Relaxed structures from a DFT study of N on O's site in amorphous In-Ga oxide (In:Ga = 3:1)

They can include metastable forms and reference structures, such as a clean host or a free molecule. Learned potentials proposed many of the starting structures, and made any amorphous part.

A periodic cell (Ga18In54NO107, charge +1), relaxed in r2SCAN:
180
Lattice="13.272 0 0 0 13.272 0 0 0 13.272" pbc="T T T"
O 8.655 7.326 0.008
O 0.066 12.059 0.075
O 7.987 12.793 0.06
O 5.84 2.432 0.18
O 8.569 4.752 0.275
O 3.67 5.191 0.315
O 9.068 9.86 0.348
O 5.198 12.964 0.266
O 1.077 6.79 0.382
O 3.265 2.287 0.468
O 11.416 2.701 0.488
O 5.866 7.292 0.71
O 3.536 10.491 0.799
In 12.201 0.559 0.872
Ga 7.378 6.133 1.033
Ga 12.664 10.622 1
In 9.545 11.748 1.038
In 12.745 4.147 1.201
O 11.282 5.684 1.195
In 12.515 7.464 1.243
O 6.308 10.43 1.247
In 6.938 0.887 1.264
In 9.649 2.878 1.542
In 4.695 3.741 1.499
O 1.519 3.969 1.606
Ga 9.079 8.573 1.656
In 4.878 8.962 1.739
O 0.276 9.246 1.787
O 6.444 4.753 1.973
In 2.265 5.972 2.01
In 4.267 12.129 1.989
In 2.078 1.904 2.122
O 11.313 11.178 2.129
O 10.754 8.039 2.294
O 0.31 0.805 2.474
O 10.697 1.096 2.494
O 8.371 6.879 2.515
O 3.09 7.971 2.511
O 8.021 2.043 2.698
Ga 10.169 6.109 2.676
O 8.507 12.223 2.802
O 5.834 0.085 2.903
O 9.43 4.406 2.973
O 2.96 0.104 3.122
O 3.797 2.785 3.132
O 12.311 3.711 3.144
O 0.451 6.65 3.085
O 8.265 9.324 3.234
In 6.95 10.968 3.283
O 3.787 5.384 3.403
O 5.814 8.036 3.436
O 4.872 10.747 3.512
In 7.481 3.965 3.625
In 1.311 8.703 3.624
In 12.179 1.831 3.904
In 9.13 0.549 3.953
In 11.197 10.38 4.024
O 1.967 10.706 3.975
In 1.13 12.702 4.045
Ga 7.526 7.77 4.061
In 4.817 1.291 4.282
In 4.183 7.237 4.32
O 10.885 6.158 4.439
In 12.942 5.135 4.459
Ga 3.665 4.003 4.727
O 5.982 3.129 4.817
O 12.619 11.862 4.816
O 1.672 4.336 4.969
O 7.861 5.859 5.013
O 12.858 9.188 4.971
O 0.498 1.139 5.079
O 10.77 1.038 5.217
In 3.641 11.246 5.175
O 10.042 9.128 5.292
O 10.011 11.824 5.308
O 2.436 7.766 5.382
O 7.796 0.921 5.488
Ga 9.601 5.274 5.507
O 3.395 2.316 5.686
O 9.145 3.526 5.656
O 7.303 10.926 5.803
O 4.719 12.995 5.776
O 12.276 3.535 5.94
In 11.472 7.743 5.946
O 7.143 8.069 5.888
O 4.993 6.381 6.114
Ga 11.479 12.723 6.136
O 13.083 6.356 6.236
Ga 9.111 10.473 6.174
Ga 0.264 10.558 6.164
In 1.139 2.645 6.266
N 4.069 5.211 6.333
O 1.721 11.835 6.281
O 4.365 9.727 6.37
In 1.944 5.853 6.479
In 7.325 2.794 6.557
In 6.706 12.882 6.56
Ga 6.925 6.309 6.678
In 10.524 2.361 6.878
O 10.303 6.09 7.036
In 6.307 9.477 7.066
O 12.183 11.273 7.279
In 2.904 8.735 7.397
In 3.942 1.296 7.496
O 6.638 4.601 7.513
O 11.603 0.639 7.573
O 6.024 1.48 7.62
O 1.027 9.6 7.632
In 12.294 4.924 7.681
O 1.082 4.202 7.771
O 1.782 1.381 7.919
O 11.332 8.522 7.94
Ga 4.807 4.525 7.973
O 9.333 10.428 8.008
O 8.724 2.24 8.153
O 1.901 7.015 8.18
In 1.573 12.578 8.206
O 7.614 7.094 8.278
O 11.146 3.477 8.535
O 3.63 12.669 8.517
O 3.893 3.102 8.597
Ga 11.207 10.358 8.584
O 7.08 12.496 8.553
In 9.746 7.149 8.839
In 0.098 8.081 8.827
O 5.951 10.117 8.938
O 4.838 5.796 9.316
O 12.202 6.333 9.268
O 3.721 8.557 9.334
In 1.919 3.118 9.387
In 7.195 1.351 9.465
In 11.75 0.453 9.579
In 5.238 12.033 9.619
In 8.679 11.608 9.677
In 9.585 3.58 9.849
O 10.836 11.782 9.83
In 6.82 6.051 10.017
In 2.998 6.634 9.984
O 0.424 12.545 10
O 12.38 9.591 10.05
O 0.081 1.978 10.158
O 8.946 5.752 10.316
Ga 5.177 9.078 10.291
O 7.598 3.212 10.439
O 9.755 8.559 10.534
O 8.464 0.155 10.623
O 1.954 4.89 10.648
O 5.591 0.544 10.661
O 1.028 7.519 10.728
O 10.59 1.65 10.883
O 6.431 7.953 11.003
In 13.088 5.81 11.104
O 2.767 2.262 11.164
O 7.609 10.671 11.196
O 11.062 4.469 11.252
O 4.796 10.684 11.345
In 1.327 0.709 11.426
Ga 11.358 8.719 11.399
In 13.167 11.066 11.408
In 12.162 2.759 11.757
O 1.769 10.154 11.792
O 6.153 5.295 11.948
O 3.729 7.518 11.877
In 8.145 8.813 11.902
O 2.939 12.837 11.942
Ga 9.342 0.68 12.115
In 4.379 1.184 12.236
O 11.727 7.126 12.242
In 7.267 3.543 12.429
In 9.981 5.834 12.404
Ga 3.232 11.104 12.366
O 0.185 4.332 12.496
In 1.866 8.255 12.505
In 2.236 3.832 12.594
Ga 4.895 6.388 12.72
O 11.996 9.83 12.703
In 6.474 11.489 12.723
O 0.345 1.597 12.964
O 10.656 12.979 13.011
O 8.609 2.034 13.151

A periodic cell (Ga18In54NO107, charge +1), relaxed in HSE06:
180
Lattice="13.272 0 0 0 13.272 0 0 0 13.272" pbc="T T T"
O 8.648 7.342 0.001
O 0.033 12.024 0.087
O 7.972 12.791 0.097
O 5.833 2.431 0.154
O 8.539 4.779 0.233
O 5.191 12.942 0.241
O 3.661 5.162 0.319
O 1.075 6.82 0.402
O 9.076 9.865 0.366
O 3.257 2.272 0.465
O 11.426 2.681 0.492
O 5.841 7.258 0.708
O 3.574 10.518 0.812
In 12.208 0.54 0.864
Ga 7.366 6.122 1.029
Ga 12.632 10.593 1.017
In 9.527 11.748 1.071
In 6.93 0.909 1.247
In 12.741 4.127 1.197
O 11.31 5.666 1.199
O 6.324 10.383 1.236
In 12.527 7.445 1.295
In 9.667 2.825 1.543
In 4.689 3.715 1.485
O 1.509 3.963 1.587
Ga 9.077 8.549 1.647
In 4.87 8.951 1.722
O 0.228 9.244 1.862
O 6.434 4.721 1.965
In 2.247 5.972 2.012
In 4.278 12.162 1.998
In 2.081 1.903 2.124
O 11.287 11.143 2.152
O 10.734 7.983 2.269
O 0.314 0.805 2.458
O 10.706 1.07 2.504
O 8.353 6.848 2.503
O 3.08 7.983 2.51
O 8.044 2.014 2.691
Ga 10.163 6.085 2.663
O 8.491 12.198 2.839
O 5.782 0.186 2.853
O 9.425 4.378 2.925
O 2.94 0.108 3.106
O 3.782 2.81 3.133
O 12.338 3.693 3.15
O 0.456 6.641 3.101
O 8.261 9.274 3.238
In 6.967 10.902 3.26
O 3.74 5.403 3.408
O 5.789 8.048 3.431
O 4.907 10.806 3.522
In 7.499 3.94 3.598
In 1.318 8.722 3.646
In 12.187 1.815 3.891
In 9.136 0.533 3.964
O 1.982 10.726 4.008
In 1.138 12.713 4.047
Ga 7.499 7.734 4.055
In 11.232 10.418 4.067
In 4.828 1.334 4.289
In 4.165 7.24 4.308
O 10.872 6.145 4.435
In 12.921 5.128 4.464
Ga 3.599 4.022 4.721
O 6.045 3.102 4.807
O 12.637 11.892 4.838
O 0.526 1.168 5.048
O 1.649 4.34 4.989
O 7.859 5.878 5.007
O 12.87 9.21 4.997
O 10.784 1.053 5.218
In 3.656 11.272 5.178
O 10.073 9.16 5.308
O 10.028 11.839 5.327
O 2.439 7.777 5.385
O 7.835 0.909 5.512
Ga 9.59 5.301 5.526
O 3.409 2.329 5.682
O 9.155 3.552 5.67
O 7.321 10.935 5.836
O 4.739 13.014 5.76
O 7.082 8.066 5.88
O 12.285 3.543 5.958
In 11.474 7.754 5.958
O 4.964 6.359 6.085
O 13.072 6.356 6.228
Ga 9.128 10.491 6.195
Ga 0.273 10.57 6.2
Ga 11.486 12.739 6.154
In 1.121 2.652 6.276
N 4.053 5.221 6.315
O 1.723 11.837 6.325
O 4.34 9.758 6.384
In 1.936 5.865 6.48
In 7.342 2.793 6.553
In 6.712 12.896 6.563
Ga 6.899 6.311 6.667
In 10.524 2.371 6.877
O 10.299 6.132 7.036
In 6.286 9.502 7.04
O 12.171 11.272 7.285
In 2.899 8.744 7.405
In 3.956 1.327 7.492
O 6.622 4.598 7.473
O 11.602 0.655 7.584
O 6.033 1.491 7.617
O 1.022 9.578 7.645
In 12.304 4.927 7.681
O 1.084 4.205 7.775
O 1.794 1.399 7.912
Ga 4.803 4.533 7.95
O 11.333 8.517 7.962
O 9.338 10.432 8.025
O 8.725 2.244 8.15
O 1.912 7.02 8.176
In 1.607 12.612 8.224
O 7.607 7.082 8.265
O 11.113 3.515 8.513
O 3.652 12.71 8.516
O 3.887 3.119 8.589
Ga 11.209 10.359 8.597
O 7.09 12.513 8.555
In 9.713 7.167 8.83
In 0.099 8.074 8.835
O 5.939 10.145 8.91
O 4.846 5.805 9.288
O 12.249 6.312 9.265
O 3.738 8.55 9.328
In 1.926 3.13 9.387
In 7.206 1.353 9.463
In 11.762 0.434 9.579
In 5.25 12.058 9.615
In 8.68 11.623 9.682
In 9.582 3.591 9.842
O 10.828 11.789 9.823
In 6.809 6.091 10.018
In 3.012 6.626 9.967
O 0.44 12.529 10.007
O 0.084 1.975 10.148
O 12.391 9.597 10.062
O 8.935 5.766 10.3
Ga 5.194 9.105 10.266
O 7.629 3.188 10.45
O 9.765 8.554 10.54
O 8.449 0.153 10.644
O 5.58 0.569 10.643
O 1.97 4.89 10.651
O 1.031 7.506 10.721
O 10.612 1.612 10.885
O 6.449 7.989 10.985
In 13.094 5.801 11.104
O 2.761 2.264 11.165
O 7.62 10.681 11.207
O 11.025 4.436 11.262
O 4.805 10.701 11.331
In 1.329 0.717 11.406
Ga 11.375 8.698 11.395
In 13.213 11.038 11.429
In 12.155 2.747 11.749
O 1.8 10.14 11.83
O 6.129 5.284 11.909
O 3.717 7.472 11.87
In 8.165 8.829 11.901
O 2.923 12.836 11.938
Ga 9.348 0.682 12.12
In 4.372 1.17 12.228
O 11.714 7.089 12.209
In 7.261 3.545 12.416
In 9.964 5.838 12.38
Ga 3.259 11.114 12.379
O 0.182 4.318 12.482
In 1.873 8.226 12.475
In 2.231 3.823 12.592
Ga 4.879 6.351 12.72
O 12.048 9.774 12.707
In 6.487 11.48 12.74
O 0.314 1.563 12.928
O 10.629 12.979 13.055
O 8.607 2.039 13.15

A periodic cell (Ga18In54NO107, net moment 1 μB), relaxed in r2SCAN:
180
Lattice="13.272 0 0 0 13.272 0 0 0 13.272" pbc="T T T"
O 8.65 7.341 0.054
O 5.866 2.374 0.172
O 9.286 9.841 0.249
O 5.203 12.901 0.24
O 8.593 4.751 0.296
O 3.682 5.168 0.369
O 3.27 2.266 0.461
O 11.433 2.734 0.491
O 1.143 6.977 0.519
O 3.57 10.462 0.749
O 5.862 7.249 0.819
In 12.166 0.555 0.85
Ga 12.718 10.681 0.975
In 9.529 11.761 0.99
Ga 7.407 6.131 1.105
In 12.754 4.191 1.21
O 6.426 10.317 1.19
In 6.974 0.791 1.273
O 11.326 5.764 1.256
In 12.564 7.561 1.306
In 9.653 2.838 1.536
In 4.733 3.679 1.479
O 1.526 3.999 1.631
Ga 9.126 8.601 1.62
In 4.945 8.965 1.865
O 6.471 4.713 1.99
O 11.339 11.322 2.019
In 4.185 12.15 1.954
In 2.044 1.901 2.105
In 2.331 6.001 2.086
O 0.037 9.438 2.216
O 10.815 8.16 2.33
O 0.273 0.782 2.437
O 10.67 1.072 2.464
O 8.441 6.907 2.562
O 3.208 7.964 2.643
O 8.35 12.354 2.628
O 8.023 2.01 2.67
Ga 10.175 6.084 2.7
O 5.736 0.129 2.861
O 9.419 4.388 2.964
O 2.895 0.117 3.093
O 3.759 2.813 3.114
O 12.272 3.712 3.133
O 0.501 6.674 3.134
O 8.368 9.41 3.159
In 6.952 10.975 3.302
O 4.857 10.747 3.413
O 3.842 5.424 3.498
In 7.508 3.866 3.622
O 5.949 8.119 3.649
In 1.488 8.7 3.735
In 11.596 10.076 3.698
In 12.146 1.817 3.867
O 2.032 10.764 3.891
In 9.121 0.444 3.987
In 1.059 12.682 4.05
Ga 7.719 7.901 4.167
In 4.81 1.336 4.268
In 12.918 5.131 4.447
O 10.874 6.174 4.45
In 4.386 7.148 4.568
Ga 3.571 3.984 4.707
O 5.953 3.175 4.807
O 12.525 11.78 4.765
O 1.605 4.326 4.943
O 0.478 1.16 5.025
O 7.878 6.095 5.146
O 13.108 9.106 5.094
In 3.646 11.34 5.108
O 10.75 1.044 5.185
O 10.399 9.281 5.162
O 7.714 1.015 5.407
O 9.717 11.943 5.421
O 2.564 7.755 5.47
O 9.078 3.609 5.64
Ga 9.577 5.351 5.553
O 7.114 11.029 5.573
O 3.34 2.304 5.657
O 4.683 13.072 5.755
O 12.236 3.533 5.936
O 7.967 8.637 5.918
In 11.529 7.77 5.972
Ga 9.027 10.293 6.002
Ga 11.319 12.621 6.101
O 13.079 6.338 6.235
Ga 0.262 10.562 6.219
O 1.658 11.883 6.219
In 1.091 2.639 6.26
N 3.875 5.057 6.348
O 5.467 7.338 6.448
In 1.895 5.871 6.495
O 4.278 9.97 6.455
In 6.718 12.888 6.475
In 7.281 2.821 6.554
In 10.486 2.351 6.847
Ga 7.001 6.367 6.824
In 6.229 9.369 6.832
O 10.354 6.112 7.061
O 12.177 11.29 7.281
In 2.961 8.763 7.439
O 11.501 0.595 7.539
In 3.923 1.307 7.47
O 6.603 4.64 7.479
O 6.001 1.497 7.603
In 12.27 4.914 7.677
O 1.098 9.706 7.748
O 1.043 4.195 7.778
O 1.759 1.379 7.899
Ga 4.781 4.581 7.946
O 9.333 10.414 7.902
O 11.39 8.54 7.961
O 8.692 2.269 8.124
O 1.897 7.043 8.202
In 1.56 12.556 8.173
O 7.749 7.071 8.357
O 11.113 3.468 8.51
Ga 11.152 10.367 8.536
O 7.068 12.517 8.477
O 3.604 12.693 8.51
O 3.888 3.124 8.576
O 6.011 10.078 8.787
In 9.844 7.127 8.903
In 0.129 8.126 8.857
O 12.185 6.352 9.256
In 7.172 1.342 9.435
In 1.92 3.104 9.375
O 4.869 5.772 9.353
O 3.761 8.541 9.371
In 11.721 0.418 9.542
In 5.253 11.994 9.504
In 8.645 11.574 9.56
O 10.801 11.756 9.798
In 9.589 3.537 9.863
In 3.026 6.618 9.989
O 0.423 12.545 9.975
In 6.848 6.033 10.068
O 12.373 9.598 10.102
O 0.084 1.973 10.151
Ga 5.298 9.083 10.179
O 7.591 3.201 10.445
O 8.967 5.724 10.382
O 8.498 0.145 10.518
O 5.588 0.495 10.623
O 1.957 4.875 10.639
O 9.828 8.53 10.586
O 1.022 7.49 10.74
O 10.601 1.651 10.857
O 6.47 7.95 11.011
In 13.073 5.774 11.07
O 7.632 10.644 11.139
O 2.775 2.25 11.159
O 11.094 4.449 11.242
O 4.857 10.684 11.262
In 1.326 0.696 11.413
In 0.021 11.005 11.36
Ga 11.428 8.687 11.468
O 1.896 10.138 11.668
In 12.18 2.744 11.761
O 3.733 7.427 11.897
In 8.193 8.816 11.896
Ga 9.325 0.652 12.047
O 6.171 5.287 11.999
O 2.936 12.829 11.957
In 4.398 1.149 12.213
O 11.721 7.046 12.229
Ga 3.32 11.096 12.314
In 7.288 3.525 12.45
In 9.981 5.819 12.403
O 0.213 4.359 12.518
In 1.913 8.268 12.453
In 2.255 3.825 12.597
In 6.472 11.431 12.68
Ga 4.914 6.372 12.79
O 12.404 9.527 12.815
O 0.346 1.587 12.96
O 10.66 12.981 12.952
O 8.643 2.016 13.115
O 0.089 12.051 13.225
O 7.985 12.773 13.209

A periodic cell (Ga18In54NO107, net moment 1 μB), relaxed in HSE06:
180
Lattice="13.272 0 0 0 13.272 0 0 0 13.272" pbc="T T T"
O 8.648 7.362 0.047
O 5.858 2.38 0.141
O 5.195 12.896 0.212
O 8.565 4.786 0.254
O 9.264 9.858 0.265
O 3.677 5.152 0.378
O 3.259 2.262 0.454
O 11.445 2.717 0.492
O 1.142 6.994 0.552
In 12.177 0.531 0.843
O 5.848 7.236 0.818
O 3.597 10.498 0.769
Ga 12.671 10.635 0.981
In 9.509 11.765 1.015
Ga 7.4 6.13 1.102
In 12.751 4.173 1.204
O 6.417 10.313 1.196
In 6.959 0.816 1.251
O 11.367 5.756 1.279
In 12.59 7.535 1.405
In 9.676 2.786 1.532
In 4.727 3.658 1.459
O 1.518 4.001 1.615
Ga 9.136 8.586 1.609
In 4.941 8.973 1.865
O 6.461 4.687 1.971
O 11.307 11.275 2.035
In 4.211 12.18 1.957
In 2.049 1.903 2.105
In 2.326 6.003 2.099
O 10.803 8.12 2.325
O 0.022 9.438 2.257
O 0.282 0.785 2.424
O 10.686 1.045 2.469
O 8.432 6.881 2.555
O 8.047 1.975 2.652
Ga 10.17 6.067 2.69
O 3.203 7.986 2.654
O 8.341 12.328 2.662
O 5.694 0.226 2.811
O 9.416 4.36 2.913
O 2.881 0.117 3.072
O 3.745 2.842 3.109
O 12.305 3.687 3.137
O 0.515 6.671 3.163
O 8.367 9.376 3.153
In 6.972 10.93 3.314
O 4.883 10.793 3.421
O 3.807 5.456 3.527
In 7.522 3.826 3.572
O 5.941 8.13 3.647
In 11.609 10.111 3.745
In 1.497 8.719 3.761
In 12.156 1.794 3.854
O 2.043 10.774 3.945
In 9.135 0.419 3.995
In 1.077 12.691 4.059
Ga 7.713 7.89 4.168
In 4.807 1.372 4.268
O 10.869 6.151 4.444
In 12.899 5.116 4.454
In 4.379 7.174 4.569
Ga 3.514 4 4.701
O 6.011 3.147 4.788
O 12.546 11.803 4.77
O 0.501 1.178 5.005
O 1.582 4.327 4.96
O 13.117 9.123 5.114
In 3.671 11.353 5.117
O 10.764 1.044 5.183
O 7.894 6.128 5.16
O 10.412 9.27 5.171
O 7.765 1 5.432
O 9.749 11.921 5.405
O 2.565 7.753 5.482
O 3.351 2.312 5.647
O 9.095 3.626 5.647
Ga 9.575 5.367 5.568
O 7.112 11.05 5.581
O 4.698 13.088 5.733
O 7.952 8.671 5.907
O 12.244 3.533 5.953
In 11.537 7.772 5.987
Ga 9.034 10.292 6.011
Ga 11.329 12.622 6.105
O 13.069 6.332 6.229
In 1.073 2.645 6.266
Ga 0.28 10.565 6.252
O 1.656 11.889 6.264
N 3.845 5.044 6.356
O 5.472 7.356 6.431
O 4.266 9.957 6.443
In 7.302 2.821 6.54
In 1.88 5.88 6.502
In 6.718 12.905 6.475
In 10.485 2.349 6.842
Ga 6.988 6.372 6.818
In 6.221 9.388 6.823
O 10.359 6.139 7.063
O 12.166 11.278 7.274
O 6.59 4.638 7.434
O 11.496 0.595 7.543
In 3.938 1.339 7.462
In 2.96 8.761 7.45
O 6.01 1.511 7.592
In 12.272 4.911 7.678
O 1.039 4.194 7.782
O 1.095 9.669 7.755
O 1.773 1.403 7.892
Ga 4.789 4.583 7.94
O 9.329 10.425 7.908
O 11.389 8.536 7.982
O 8.691 2.268 8.118
O 1.905 7.04 8.209
In 1.59 12.601 8.188
O 7.743 7.066 8.349
O 11.084 3.49 8.488
Ga 11.147 10.367 8.536
O 7.07 12.531 8.476
O 3.626 12.726 8.495
O 3.887 3.135 8.574
O 5.983 10.107 8.768
In 9.825 7.137 8.898
In 0.13 8.115 8.87
O 12.215 6.333 9.25
O 4.88 5.783 9.335
In 7.179 1.346 9.428
In 1.927 3.119 9.374
O 3.77 8.534 9.372
In 11.728 0.401 9.537
In 5.258 12.022 9.505
In 8.643 11.591 9.563
O 10.791 11.76 9.783
In 9.591 3.526 9.857
In 3.037 6.612 9.984
O 0.438 12.529 9.976
O 0.085 1.969 10.138
In 6.838 6.083 10.075
O 12.387 9.601 10.117
Ga 5.299 9.114 10.169
O 8.955 5.737 10.362
O 8.481 0.145 10.534
O 7.622 3.175 10.456
O 5.573 0.526 10.599
O 1.973 4.875 10.644
O 9.834 8.529 10.587
O 1.015 7.472 10.744
O 10.616 1.618 10.851
O 6.482 7.991 10.996
In 13.065 5.76 11.069
O 7.636 10.659 11.146
O 2.766 2.255 11.16
O 11.061 4.413 11.245
O 4.859 10.706 11.257
In 1.327 0.706 11.39
In 0.052 10.984 11.376
Ga 11.443 8.663 11.463
O 1.91 10.122 11.72
In 12.171 2.728 11.753
O 3.713 7.394 11.901
In 8.211 8.838 11.893
O 2.921 12.828 11.941
O 6.15 5.287 11.968
Ga 9.322 0.655 12.053
In 4.388 1.142 12.199
O 11.693 7.005 12.179
Ga 3.333 11.106 12.331
In 7.284 3.536 12.437
In 9.953 5.824 12.36
In 1.9 8.237 12.445
O 0.209 4.337 12.5
In 2.252 3.828 12.595
In 6.48 11.428 12.696
Ga 4.903 6.353 12.796
O 12.411 9.485 12.82
O 0.313 1.545 12.923
O 10.63 12.988 12.991
O 8.642 2.031 13.11
O 0.042 12.006 13.236
O 7.97 12.781 13.237

A periodic cell (Ga18In54NO107, charge -1), relaxed in r2SCAN:
180
Lattice="13.272 0 0 0 13.272 0 0 0 13.272" pbc="T T T"
O 8.672 7.342 0.078
O 5.847 2.408 0.244
O 8.576 4.752 0.293
O 3.679 5.186 0.32
O 9.196 9.855 0.299
O 5.189 12.913 0.269
O 3.265 2.292 0.431
O 1.061 6.925 0.448
O 11.442 2.726 0.48
O 3.495 10.47 0.747
In 12.192 0.526 0.839
O 5.898 7.222 0.826
Ga 12.763 10.688 0.957
In 9.558 11.763 0.996
Ga 7.432 6.115 1.145
In 12.744 4.204 1.189
In 6.908 0.771 1.278
O 11.298 5.792 1.276
O 6.291 10.35 1.252
In 12.559 7.573 1.361
In 9.653 2.744 1.509
In 4.694 3.788 1.56
O 1.51 3.987 1.598
Ga 9.134 8.591 1.66
O 6.506 4.699 2.038
In 2.295 6.012 2.037
In 4.945 8.866 1.979
O 11.406 11.378 1.997
In 4.191 12.045 1.974
In 2.048 1.882 2.051
O 0.111 9.452 2.179
O 10.861 8.338 2.331
O 0.291 0.785 2.435
O 10.691 1.038 2.45
O 3.099 7.974 2.435
O 8.502 6.868 2.584
O 8.023 1.914 2.659
Ga 10.139 5.926 2.716
O 8.427 12.275 2.675
O 5.78 13.259 2.922
O 9.406 4.258 2.953
O 2.923 0.095 3.073
O 3.741 2.749 3.098
O 12.23 3.724 3.107
O 0.469 6.668 3.113
O 8.238 9.352 3.151
O 3.817 5.33 3.335
In 6.922 11.021 3.326
O 4.839 10.647 3.485
In 7.508 3.743 3.629
O 5.881 7.902 3.715
In 1.556 8.707 3.717
In 11.631 10.072 3.66
In 12.148 1.827 3.848
O 2.05 10.78 3.9
In 9.14 0.401 4.009
In 1.077 12.688 4.051
In 4.74 1.268 4.237
Ga 7.675 7.885 4.213
In 12.899 5.127 4.436
O 10.843 6.151 4.437
Ga 3.492 3.953 4.687
O 5.953 3.075 4.804
In 4.472 6.843 4.803
O 12.543 11.771 4.76
O 1.544 4.281 4.897
O 0.429 1.127 5.046
O 13.136 9.104 5.062
O 10.422 9.296 5.144
O 10.764 1.053 5.175
O 7.874 6.15 5.202
In 3.647 11.319 5.153
O 2.631 7.797 5.419
O 9.747 11.949 5.439
O 7.811 1.038 5.476
O 3.275 2.244 5.616
O 9.05 3.64 5.645
Ga 9.553 5.381 5.595
O 7.125 11.08 5.584
O 4.686 13.069 5.769
O 12.212 3.535 5.927
O 7.976 8.69 5.932
In 11.553 7.786 5.954
Ga 9.056 10.3 6
N 3.928 5.186 6.119
Ga 11.354 12.631 6.095
O 13.095 6.34 6.216
Ga 0.28 10.552 6.208
O 1.663 11.893 6.222
In 1.069 2.622 6.252
In 1.926 5.838 6.463
In 6.721 12.936 6.484
In 7.26 2.855 6.583
O 5.529 7.503 6.628
O 4.292 10.111 6.628
In 10.463 2.356 6.838
Ga 7.023 6.455 6.889
In 6.261 9.473 6.891
O 10.38 6.135 7.064
O 12.206 11.298 7.283
In 3.011 8.731 7.412
O 11.492 0.606 7.536
In 3.917 1.35 7.452
O 6.591 4.699 7.458
O 5.995 1.513 7.619
In 12.274 4.92 7.666
O 1.126 9.678 7.712
O 1.032 4.199 7.754
Ga 4.716 4.692 7.766
O 1.749 1.393 7.904
O 11.413 8.548 7.945
O 9.347 10.422 7.907
O 8.683 2.295 8.141
O 1.924 7.024 8.175
In 1.579 12.569 8.169
O 7.816 7.088 8.413
O 3.864 3.216 8.462
O 11.091 3.492 8.495
Ga 11.169 10.373 8.532
O 7.067 12.535 8.485
O 3.61 12.756 8.544
In 0.16 8.125 8.838
In 9.891 7.12 8.932
O 6.074 10.115 8.874
In 1.942 3.138 9.35
O 4.851 5.801 9.269
O 12.193 6.359 9.259
In 7.175 1.348 9.448
O 3.758 8.574 9.381
In 11.724 0.417 9.535
In 5.247 12.017 9.527
In 8.631 11.553 9.569
O 10.805 11.756 9.8
In 9.586 3.546 9.874
In 6.827 6.016 10.042
In 3.041 6.639 9.985
O 0.428 12.55 9.959
O 0.08 1.981 10.135
O 12.384 9.593 10.079
Ga 5.292 9.093 10.209
O 8.962 5.718 10.401
O 8.492 0.127 10.524
O 7.587 3.199 10.462
O 1.958 4.896 10.629
O 9.829 8.544 10.591
O 5.599 0.517 10.652
O 1.041 7.51 10.735
O 10.596 1.649 10.845
O 6.458 7.937 11.03
O 2.789 2.268 11.122
In 13.089 5.802 11.086
O 11.089 4.446 11.249
O 7.654 10.645 11.188
O 4.856 10.699 11.293
In 0.02 11.01 11.339
In 1.339 0.715 11.38
Ga 11.439 8.689 11.454
In 12.181 2.74 11.748
O 1.888 10.136 11.661
O 3.742 7.455 11.901
In 8.192 8.798 11.91
O 2.947 12.846 11.922
Ga 9.323 0.646 12.039
O 6.134 5.268 11.951
In 4.398 1.167 12.234
O 11.707 7.05 12.219
Ga 3.297 11.113 12.32
In 9.97 5.818 12.4
In 7.255 3.528 12.464
O 0.209 4.347 12.496
In 1.921 8.275 12.485
In 2.263 3.84 12.573
In 6.466 11.413 12.72
Ga 4.934 6.391 12.774
O 12.371 9.576 12.785
O 0.354 1.576 12.944
O 10.66 12.984 12.938
O 8.632 2.017 13.082
O 0.12 12.063 13.202
O 7.974 12.767 13.252
